Relaxed structures: amorphous Si75Y25 oxynitride with 7% N

A learned potential made each cell by melting and quenching, and DFT then relaxed it at 0 K.

A cell of the glass, with its volume free (N5O60Si27Y9), relaxed in r2SCAN+rVV10:
101
Lattice="10.9765 0 0 0 10.9765 0 0 0 10.9765" pbc="T T T"
O 1.635 7.416 0.146
Si 1.24 2.543 0.348
Si 5.779 6.568 0.337
Si 5.035 10.939 0.345
O 1.979 1.133 0.603
O 4.178 6.628 0.604
O 9.488 7.673 0.613
O 6.363 10.076 0.689
O 6.262 5.079 0.806
O 10.889 5.369 0.832
O 10.752 2.395 1.05
N 9.033 10.834 0.993
Si 9.461 6.141 1.124
O 1.957 3.825 1.213
O 5.984 2.781 1.444
O 6.601 7.377 1.488
O 8.467 3.633 1.564
Si 7.565 10.577 1.695
N 4.244 0.378 1.83
Si 2.513 0.266 1.87
Si 6.908 4.044 1.874
Si 0.931 4.833 1.991
Y 2.834 7.709 1.986
O 1.905 9.735 1.959
Si 9.819 2.974 2.229
Y 10.363 9.287 2.218
O 6.775 0.609 2.743
O 7.813 9.283 2.723
O 1.654 6.018 2.762
N 9.135 6.085 2.785
Si 6.683 8.133 2.868
O 10.909 4.005 3.012
O 5.12 8.636 3.138
Si 5.22 0.776 3.181
O 2.003 1.045 3.21
O 9.26 2.058 3.38
O 6.826 4.643 3.366
O 10.151 10.626 3.798
Si 7.901 5.771 3.867
O 4.871 2.136 4.051
O 0.453 8.085 4.098
N 7.136 7.247 4.251
Si 9.709 1 4.54
O 3.012 8.465 4.473
Si 4.503 9.123 4.601
N 4.719 10.794 4.621
Si 1.555 0.871 4.739
Y 10.819 5.938 4.654
O 0.19 1.609 5.132
Si 1.498 8.752 5.127
O 1.514 10.342 5.311
Si 4.358 1.334 5.416
O 8.512 5.263 5.354
O 8.534 0.972 5.594
O 1.472 5.03 5.582
O 2.741 1.57 5.664
Si 6.983 8.014 5.757
O 5.355 8.378 5.767
O 7.761 9.261 6.29
O 3.809 6.116 6.428
O 1.401 8.121 6.613
O 5.202 1.615 6.743
O 6.472 4.275 6.744
O 10.27 6.605 6.72
Si 2.532 5.226 6.752
Si 7.673 5.276 6.805
Y 7.13 0.283 6.932
O 7.083 6.85 6.948
O 2.895 3.775 7.438
O 10.415 2.42 7.595
Si 0.542 7.093 7.562
Y 1.502 2.099 7.83
Y 4.885 7.286 7.908
Y 4.992 3.556 8.054
O 1.665 5.973 8.058
O 4.468 9.419 8.07
O 8.356 5.17 8.31
O 7.988 1.427 8.434
O 2.813 0.57 8.514
Si 9.466 1.935 8.768
O 4.378 5.528 8.969
O 10.945 7.694 9.001
Si 3.341 10.12 8.975
O 2.083 9.076 9.124
Y 8.537 7.557 9.481
O 8.713 9.625 9.456
O 10.299 0.784 9.608
Si 8.217 4.306 9.728
O 1.393 3.123 9.841
O 9.327 3.194 9.826
O 6.731 3.563 9.827
O 6.349 7.132 9.895
Si 0.97 8.471 10.107
Y 2.744 5.118 10.167
O 4.201 3.368 10.328
O 5.584 1.214 10.425
Si 9.645 10.513 10.436
O 3.935 10.091 10.529
Si 5.59 2.789 10.833
O 8.573 5.546 10.758
O 0.066 9.622 10.833

A cell of the glass, with its volume free (N4O58Si26Y8), relaxed in r2SCAN+rVV10:
96
Lattice="10.963 0 0 0 10.963 0 0 0 10.963" pbc="T T T"
O 8.648 0.622 0.142
O 7.616 3.41 0.286
O 1.733 3.666 0.28
O 2.673 6.221 0.421
O 5.769 1.02 0.603
Si 4.619 2.155 0.88
O 10.128 4.298 1.03
O 0.733 9.083 1.219
O 4.988 3.615 1.414
Si 8.708 3.817 1.474
Si 8.977 0.823 1.701
Y 4.427 6.182 1.801
O 10.525 0.425 1.935
Y 1.096 4.877 1.882
O 4.064 1.441 2.231
O 8.773 2.342 2.296
Si 0.578 10.196 2.358
O 8.15 4.941 2.546
O 7.971 10.788 2.518
O 2.053 10.814 2.636
O 0.352 6.699 2.995
O 4.197 7.974 2.98
Si 2.752 1.234 3.14
N 1.814 2.616 3.185
O 2.898 5.385 3.288
O 5.736 5.398 3.294
Y 5.354 3.088 3.705
N 10.858 9.42 3.739
Si 7.231 5.353 3.828
Si 7.534 0.089 4.046
Si 0.48 7.819 4.067
O 6.825 1.491 4.304
Si 3.626 8.027 4.44
O 3.606 1.033 4.589
Si 1.029 2.413 4.612
O 0.505 0.859 4.743
O 7.563 6.723 4.688
O 2.004 8.126 4.695
O 6.708 9.811 4.678
O 8.983 0.252 4.845
O 7.232 4.075 4.808
Si 3.203 5.181 4.872
Si 10.505 10.583 4.942
O 10.803 3.427 4.97
O 4.165 3.96 5.162
Y 8.768 2.694 5.299
O 3.859 6.672 5.405
O 4.189 9.279 5.351
O 10.802 7.382 5.561
O 1.912 5.155 5.907
Si 5.669 9.577 5.886
O 2.027 2.448 5.996
Si 3.335 1.428 6.16
Si 7.365 7.248 6.201
O 10.648 9.871 6.394
O 6.051 8.152 6.637
O 8.533 8.307 6.563
Si 10.115 8.381 6.654
O 4.808 1.979 6.764
O 7.643 1.6 6.994
O 10.205 1.745 7.03
O 9.216 4.282 7.021
Y 1.963 6.981 6.964
O 2.887 0.248 7.14
O 5.843 10.634 7.104
Y 0.524 3.663 7.233
O 7.273 6.117 7.314
Si 6.083 1.276 7.488
Si 9.022 1.337 7.996
Si 8.246 5.039 8.047
O 10.741 7.835 8.028
O 0.777 5.569 8.377
O 8.984 10.812 8.605
O 3.287 7.24 8.724
O 1.84 2.581 8.79
O 7.124 4.149 8.807
O 9.168 5.913 9.105
Si 10.658 6.533 9.082
Y 5.385 8.401 9.127
Y 2.455 0.379 9.186
N 6.306 1.568 9.173
O 8.923 2.401 9.212
O 3.485 4.644 9.426
Si 7.437 2.851 9.736
O 1.12 9.768 9.699
O 4.452 10.412 9.692
Si 2.61 3.369 9.994
Si 3.507 6.19 9.996
N 6.905 9.807 10.055
Si 8.516 10.283 10.098
Si 5.864 0.186 10.172
O 0.223 7.224 10.43
O 3.64 2.109 10.509
O 5.007 6.743 10.497
O 9.586 9.182 10.565
Si 0.224 8.856 10.666

A cell of the glass, with its volume free (N5O60Si27Y9), relaxed in r2SCAN+rVV10:
101
Lattice="11.0293 0 0 0 11.0293 0 0 0 11.0293" pbc="T T T"
Si 7.517 0.44 0.007
Y 3.839 0.924 0.331
Si 10.166 4.769 0.337
O 11.013 3.284 0.54
O 2.633 9.946 0.722
O 8.499 1.539 0.784
O 2.771 3.319 0.815
O 0.324 5.802 0.805
O 3.425 6.844 0.768
Si 5.045 6.889 0.77
O 10.983 9.953 0.792
O 1.437 1.136 0.918
O 6.205 10.96 0.925
Si 7.025 4.613 1.008
Si 1.366 2.73 1.331
N 8.743 5.009 1.267
O 5.139 8.477 1.331
Si 1.286 10.595 1.46
N 5.731 5.586 1.591
Si 5.94 9.73 1.938
O 6.84 3.205 1.963
O 1.19 7.653 2.147
Si 8.145 2.232 2.244
Y 4.102 4.19 2.346
Si 0.814 6.111 2.409
O 4.117 1.827 2.529
Y 3.067 8.645 2.702
O 7.247 9.223 2.667
O 9.328 3.108 2.936
O 4.771 10.416 2.902
O 1.294 2.761 2.959
Si 9.121 4.771 2.956
O 1.582 10.293 2.982
N 2.106 5.265 3.091
O 7.839 0.964 3.189
O 10.507 5.594 3.248
Si 4.466 0.813 3.729
O 7.917 5.118 3.9
Si 1.775 3.909 4.037
O 5.416 8.091 4.087
Si 6.927 8.713 4.219
O 8.277 7.811 4.427
O 5.737 1.34 4.585
Si 7.23 0.705 4.666
O 3.306 3.717 4.739
O 3.389 0.33 4.831
O 2.529 8.184 4.815
O 10.803 8.277 4.909
O 7.064 10.164 4.983
O 0.845 3.691 5.295
O 5.007 5.498 5.533
Si 9.389 7.942 5.599
Si 1.186 8.619 5.614
O 8.197 1.352 5.77
Y 7.244 5.624 5.806
Y 4.383 7.593 5.91
O 1.316 10.18 6.027
O 9.456 3.735 6.088
Si 3.857 4.503 6.14
Si 2.741 10.907 6.233
O 6.609 8.034 6.287
O 6.915 3.568 6.446
O 9.188 6.627 6.528
Si 8.276 2.734 6.597
Si 10.995 3.795 6.616
O 2.836 5.802 6.665
O 9.011 9.12 6.703
O 1.136 7.727 6.988
O 3.725 9.738 6.966
O 2.603 1.134 7.207
O 0.244 5.315 7.16
Si 7.512 8.935 7.31
N 4.076 3.586 7.478
Si 1.533 6.242 7.541
O 5.206 1.268 7.642
O 0.269 2.764 7.776
O 6.885 10.317 7.772
Si 3.73 2.042 7.953
O 6.437 5.677 8.091
O 8.427 2.539 8.188
O 4.857 7.875 8.216
Si 3.902 9.211 8.555
Si 5.959 0.255 8.67
Y 6.27 3.405 8.659
Y 9.892 6.695 8.652
O 7.579 7.939 8.653
Si 6.178 7.043 8.858
O 1.31 6.353 9.12
O 2.567 8.835 9.243
O 4.791 10.309 9.375
Y 10.16 2.253 9.453
O 10.414 0.167 9.56
O 3.59 1.9 9.552
N 6.695 1.187 9.808
O 9.839 4.817 9.794
O 10.369 8.422 9.901
O 5.85 7.033 10.401
O 6.818 4.2 10.518
Si 10.036 9.934 10.461
Y 1.562 7.764 10.811
O 8.434 10.125 10.843

A cell of the glass, with its volume free (N4O61Si26Y10), relaxed in r2SCAN+rVV10:
101
Lattice="10.9825 0 0 0 10.9825 0 0 0 10.9825" pbc="T T T"
N 6.337 0.707 0.234
Si 1.856 7.694 0.332
Si 2.456 10.604 0.526
O 10.34 9.205 0.581
N 3.916 0.124 1.119
O 1.304 0.624 1.096
O 2.023 9.119 1.1
O 5.954 9.076 1.309
Si 5.538 10.651 1.303
N 8.61 0.02 1.443
O 8.827 2.834 1.399
Y 5.208 7.069 1.445
Y 8.216 8.556 1.408
O 1.203 6.746 1.46
O 7.267 6.64 1.59
Y 0.297 2.899 1.741
Y 7.409 4.476 1.8
O 4.025 2.708 1.866
Si 8.653 1.492 2.305
Y 10.786 10.384 2.348
O 5.255 5.064 2.398
O 2.628 4.855 2.479
Si 4.045 4.07 2.708
Si 2.035 6.329 2.773
O 5.706 0.004 2.923
O 10.162 1.356 2.928
O 3.318 7.35 2.927
O 10.748 4.538 3.003
Y 3.532 0.959 3.304
O 7.459 1.737 3.448
O 9.221 9.025 3.467
O 1.672 2.253 3.562
O 7.969 4.492 3.83
O 3.179 9.865 3.821
O 1.157 6.468 4.107
Si 3.758 8.431 4.144
Si 6.526 0.605 4.201
O 5.377 8.064 4.163
O 4.146 3.637 4.293
Si 0.197 5.164 4.385
Si 8.984 9.696 4.934
O 7.598 10.601 4.939
Si 1.061 2.55 5.049
O 5.195 0.947 5.11
Si 8.31 5.371 5.07
O 7.503 6.775 5.067
O 10.418 10.547 5.105
O 9.922 5.825 5.239
O 1.092 4.171 5.313
O 10.451 2.193 5.376
Si 5.999 7.236 5.482
O 5.177 5.8 5.599
O 3.271 7.854 5.554
Si 4.711 4.278 5.674
Si 10.91 0.789 6.112
N 1.637 1.265 6.104
O 5.897 3.254 6.151
O 8.861 8.793 6.268
O 8.132 4.614 6.504
O 3.516 4.016 6.737
O 5.994 8.115 6.806
O 1.048 8.251 6.806
Y 3.794 1.224 6.953
Si 2.616 8.273 6.963
Y 10.239 7.309 7.097
Si 7.119 3.575 7.172
O 3.208 9.764 7.426
O 10.017 0.607 7.47
O 7.873 2.225 7.622
O 3.132 7.214 8.076
Y 7.51 8.869 8.179
Si 3.064 4.093 8.321
O 1.465 4.304 8.33
O 8.185 6.817 8.349
Si 9.221 1.685 8.397
O 6.324 4.292 8.386
O 4.8 0.271 8.696
O 10.212 2.908 8.676
O 3.502 2.608 8.818
O 9.887 8.788 8.751
O 10.251 5.459 8.932
Si 3.893 9.944 8.937
O 3.839 5.212 9.18
Si 0.165 4.082 9.273
Si 4.108 6.918 9.374
O 4.685 8.603 9.391
Si 8.881 6.078 9.588
O 8.71 0.974 9.735
Si 6.28 4.905 9.867
O 2.607 10.356 9.887
O 5.668 6.447 10.006
O 0.913 7.766 10.02
Si 10.377 8.375 10.204
O 7.894 5.024 10.308
O 7.781 9.568 10.291
Y 4.637 2.001 10.706
O 9.375 7.126 10.731
O 0.513 3.864 10.798
Si 7.885 0.128 10.874
O 3.319 7.093 10.886
O 5.789 3.876 10.979

A cell of the glass, with its volume free (N5O62Si28Y9), relaxed in r2SCAN+rVV10:
104
Lattice="11.0831 0 0 0 11.0831 0 0 0 11.0831" pbc="T T T"
Si 7.989 6.15 0.316
O 6.369 0.918 0.425
O 7.122 7.436 0.782
Si 9.874 9.588 0.884
Y 4.539 10.713 0.949
O 8.652 10.644 1.026
O 1.321 3.549 1.059
Y 5.514 3.04 1.15
O 7.587 3.187 1.311
O 9.664 8.139 1.435
Si 1.735 9.598 1.426
O 0.172 10.186 1.545
O 8.709 5.554 1.672
O 4.886 6.815 1.998
O 2.035 8.15 2.029
O 4.222 1.491 2.057
Si 6.17 7.787 2.051
O 5.704 9.296 2.084
O 9.972 3.33 2.244
Si 8.525 4.013 2.244
O 4.088 4.357 2.178
O 2.542 10.721 2.2
Si 0.501 3.3 2.469
Si 4.138 5.735 2.942
O 0.917 1.93 3.128
O 7.077 7.111 3.312
Y 9.662 7.194 3.34
O 0.704 4.597 3.441
O 5.841 2.453 3.587
O 2.822 6.393 3.576
Si 4.461 1.533 3.657
N 7.662 4.396 3.75
Si 2.117 7.87 3.813
Y 0.754 11.079 3.809
O 0.492 8.341 3.882
O 4.868 0.043 4.164
Si 6.772 5.794 4.244
O 3.135 9.127 4.182
O 5.155 5.498 4.32
Si 7.037 2.997 4.515
O 8.171 1.893 4.601
O 3.513 2.244 4.736
O 9.894 10.98 4.758
O 8.997 8.412 4.925
Si 0.312 4.64 5.037
Si 4.366 9.798 4.971
N 10.212 5.869 5.257
O 5.508 8.774 5.348
Si 8.735 0.667 5.534
O 10.685 3.219 5.467
O 1.955 7.51 5.614
O 7.378 6.173 5.709
O 1.211 10.237 5.885
O 6.311 3.37 5.981
N 1.714 4.794 5.977
Y 10.868 8.498 6.018
Y 3.739 3.841 6.086
O 7.442 10.959 6.124
Si 8.918 5.785 6.346
Y 7.404 8.688 6.327
O 3.811 10.587 6.408
Si 1.807 6.304 6.686
O 9.346 1.459 6.851
Si 9.924 2.969 6.871
Si 2.273 10.638 6.996
N 8.696 4.192 7.064
O 8.955 7.04 7.389
O 1.836 1.046 7.469
Si 7.096 3.687 7.48
Y 5.777 0.696 7.61
O 0.616 6.913 7.624
O 3.102 6.05 7.735
O 4.1 2.618 7.897
O 9.701 9.521 7.872
O 11.024 2.954 8.077
O 6.205 4.919 8.116
O 6.198 9.675 8.064
O 6.955 2.339 8.289
O 2.231 9.62 8.289
Si 0.821 1.694 8.586
O 10.932 0.53 9.119
O 6.41 7.348 9.121
Y 10.245 7.48 9.088
Si 9.729 10.567 9.103
Si 3.608 2.053 9.344
Si 2.923 6.05 9.363
Si 5.926 8.876 9.407
Si 5.967 5.809 9.452
O 8.341 0.183 9.596
O 4.362 0.647 9.554
N 1.921 2.19 9.744
Si 2.76 8.964 9.655
O 2.199 7.45 9.796
O 4.422 5.869 9.911
O 4.36 8.892 9.864
O 1.98 4.924 10.019
O 9.089 6.303 10.286
O 10.144 9.468 10.323
O 3.857 3.153 10.647
O 6.636 9.652 10.626
O 6.779 5.194 10.727
Si 2.174 3.502 10.799
O 2.237 9.774 10.947
Si 7.505 11.007 11

A cell of the glass, with its volume free (N4O58Si26Y8), relaxed in r2SCAN+rVV10:
96
Lattice="10.8708 0 0 0 10.8708 0 0 0 10.8708" pbc="T T T"
O 1.07 4.76 0.01
O 8.732 0.517 0.072
O 7.959 6.748 0.061
Y 6.211 10.644 0.148
O 2.494 0.349 0.153
O 10.844 9.844 0.271
O 9.198 4.604 0.566
O 2.149 8.41 0.643
O 6.401 4.606 0.66
O 4.193 6.885 0.694
O 8.387 9.024 0.887
O 4.845 1.358 1.046
O 3.378 3.976 1.074
O 10.417 7.474 1.147
Si 0.642 8.711 1.24
Si 8.779 7.448 1.284
Si 3.444 0.623 1.44
Si 1.903 4.589 1.416
O 0.963 3.457 2.189
O 1.918 5.94 2.217
O 3.9 10.144 2.319
Y 5.53 3.198 2.386
O 6.561 10.406 2.388
O 2.556 1.454 2.49
O 7.623 2.565 2.494
O 8.322 6.623 2.596
Y 2.995 7.673 2.746
O 1.031 9.087 2.746
Y 9.136 4.131 3.015
O 5.212 8.15 3.216
Si 5.302 9.763 3.176
Si 1.775 2.588 3.316
O 4.874 5.139 3.576
Y 7.664 0.933 3.964
O 2.801 3.579 4.074
Y 6.681 6.767 4.126
O 5.433 1.966 4.181
O 0.683 1.837 4.26
O 9.474 10.274 4.363
O 10.685 4.256 4.516
O 7.574 4.61 4.455
Si 3.632 4.864 4.581
O 2.747 6.265 4.724
Y 1.205 10.434 4.687
O 5.387 10.397 4.678
O 2.809 8.786 4.755
O 9.055 2.342 4.867
O 3.035 0.766 5.043
O 7.74 8.317 5.014
Si 4.602 0.928 5.159
Si 10.549 2.836 5.229
Si 8.823 9.367 5.53
Si 3.023 7.556 5.734
Si 7.606 4.485 6.051
O 4.141 4.622 6.109
O 4.528 7.246 6.292
O 6.514 5.702 6.362
O 9.896 8.634 6.545
O 8.048 10.483 6.511
O 0.469 0.008 6.64
O 5.117 1.244 6.662
O 9.004 5 6.687
O 0.182 2.636 6.752
Si 4.972 5.782 6.916
O 1.989 7.692 6.949
O 7.248 3.209 7.021
Si 0.17 1.229 7.608
Si 9.776 8.345 8.134
Si 8.166 10.843 8.093
Si 5.328 1.252 8.245
Si 8.962 5.465 8.23
O 8.889 7.034 8.306
N 9.459 1.162 8.361
O 4.822 5.629 8.458
Si 1.876 8.248 8.453
Si 7.025 3.36 8.65
O 2.272 9.778 8.731
N 6.667 0.365 8.778
O 1.323 1.326 8.791
O 5.492 2.847 8.833
O 0.331 8.029 8.848
O 3.969 0.848 9.001
O 10.249 4.835 8.989
N 8.943 9.539 9.032
N 7.57 4.915 9.088
O 2.952 7.41 9.335
Si 2.486 0.37 9.385
Si 9.176 1.743 9.915
O 7.813 2.595 9.868
Si 10.508 4.212 10.447
Y 4.5 5.079 10.433
O 10.414 2.594 10.501
O 4.614 9.293 10.58
Si 3.57 8.091 10.691
Si 9.3 9.868 10.674
Si 7.727 5.161 10.785
